Relaxed structures: ZnS/Zn0.375Cd0.625S on ZnS0.5Se0.5(001)

Each layer is strained to the substrate's lattice, and an alloy is one quasirandom cell.

Bulk Zn0.375Cd0.625S, strained in its (001) plane (Zn0.375Cd0.625S), relaxed in r2SCAN+rVV10:
{"group": "Pm", "cell": {"a": 7.791, "b": 7.791, "c": 11.811, "beta": 90.0}, "sites": [["Cd", "1a", 0.4982, 0, 0.0685], ["Cd", "1b", 0.0034, 0.5, 0.0693], ["Cd", "1b", 0.4903, 0.5, 0.5559], ["Cd", "1b", 0.4962, 0.5, 0.0691], ["Cd", "2c", 0.2446, 0.2437, 0.8063], ["Cd", "2c", 0.7555, 0.2438, 0.3176], ["Cd", "2c", 0.7571, 0.2437, 0.8064], ["S", "1a", 0.2358, 0, 0.9452], ["S", "1a", 0.2489, 0, 0.4375], ["S", "1a", 0.7493, 0, 0.4554], ["S", "1a", 0.7671, 0, 0.9493], ["S", "1b", 0.2325, 0.5, 0.4256], ["S", "1b", 0.25, 0.5, 0.9329], ["S", "1b", 0.7497, 0.5, 0.9368], ["S", "1b", 0.7636, 0.5, 0.4442], ["S", "2c", 0.0028, 0.2503, 0.6657], ["S", "2c", 0.0143, 0.2344, 0.1911], ["S", "2c", 0.4851, 0.2499, 0.2033], ["S", "2c", 0.4991, 0.2345, 0.6773], ["Zn", "1a", 0.0055, 0, 0.5564], ["Zn", "1a", 0.006, 0, 0.069], ["Zn", "1a", 0.4932, 0, 0.5566], ["Zn", "1b", 0.0059, 0.5, 0.5555], ["Zn", "2c", 0.2437, 0.2444, 0.3187]]}

A superlattice of the two layers (15 Cd, 48 S and 33 Zn atoms), relaxed in r2SCAN:
96
Lattice="7.7909 0 0 0 7.7909 0 0 0 33.3045" pbc="T T T"
Zn 3.895 0.048 0.624
Zn 0 3.838 0.618
Zn 3.895 3.836 0.596
Zn 0 0.051 0.65
S 1.954 0.027 1.934
S 5.837 0.027 1.934
S 1.954 3.86 1.915
S 5.837 3.86 1.915
Zn 1.95 5.836 3.194
Zn 5.841 5.836 3.194
Zn 1.95 1.948 3.255
Zn 5.841 1.948 3.255
S 0 1.947 4.54
S 3.895 1.947 4.544
S 0 5.839 4.501
S 3.895 5.839 4.503
Zn 0 3.902 5.818
Zn 3.895 3.902 5.818
Zn 0 7.78 5.818
Zn 3.895 7.779 5.817
S 1.949 3.897 7.117
S 5.842 3.897 7.117
S 1.95 7.787 7.12
S 5.841 7.787 7.12
Zn 1.951 1.949 8.417
Zn 5.84 1.949 8.417
Zn 1.951 5.84 8.417
Zn 5.84 5.84 8.417
S 0 1.949 9.715
S 3.895 1.957 9.731
S 0 5.839 9.706
S 3.895 5.834 9.722
Zn 0 3.9 11.011
Zn 3.895 3.901 11.049
Zn 0 7.784 11.003
Zn 3.895 7.785 11.013
S 1.926 3.911 12.336
S 5.864 3.911 12.336
S 1.942 7.776 12.3
S 5.849 7.776 12.3
Zn 1.927 1.933 13.588
Zn 5.864 1.933 13.588
Zn 1.926 5.859 13.647
Zn 5.865 5.859 13.647
S 3.895 1.948 14.821
S 0 1.855 14.913
S 3.895 5.838 14.91
S 0 5.949 15.002
Zn 0 0.054 16.389
Cd 0 3.864 16.427
Cd 3.895 0.039 16.451
Cd 3.895 3.851 16.451
S 1.812 0.119 17.86
S 5.979 0.119 17.86
S 1.941 3.776 18.022
S 5.85 3.776 18.022
Zn 1.901 1.897 19.384
Zn 5.89 1.897 19.384
Cd 1.899 5.893 19.356
Cd 5.892 5.893 19.356
S 3.895 1.81 20.641
S 0 1.939 20.784
S 3.895 5.95 20.853
S 0 5.838 20.984
Zn 0 0.04 22.179
Zn 3.895 0.041 22.173
Zn 0 3.846 22.184
Cd 3.895 3.821 22.179
S 1.948 0.023 23.473
S 5.843 0.023 23.473
S 1.825 3.89 23.613
S 5.966 3.89 23.613
Cd 1.892 1.906 25.137
Cd 5.899 1.906 25.137
Cd 1.894 5.902 25.135
Cd 5.897 5.902 25.135
S 3.895 1.943 26.622
S 3.895 5.844 26.665
S 0 1.831 26.787
S 0 5.991 26.832
Cd 3.895 0.025 28.234
Cd 0 3.89 28.224
Cd 3.895 3.868 28.221
Zn 0 0.05 28.269
S 1.846 0.112 29.699
S 5.945 0.112 29.699
S 1.952 3.782 29.805
S 5.839 3.783 29.805
Zn 1.935 1.919 31.189
Zn 5.856 1.919 31.189
Cd 1.931 5.873 31.177
Cd 5.86 5.873 31.177
S 0 1.933 32.54
S 3.895 1.919 32.507
S 3.895 5.851 32.727
S 0 5.85 32.763
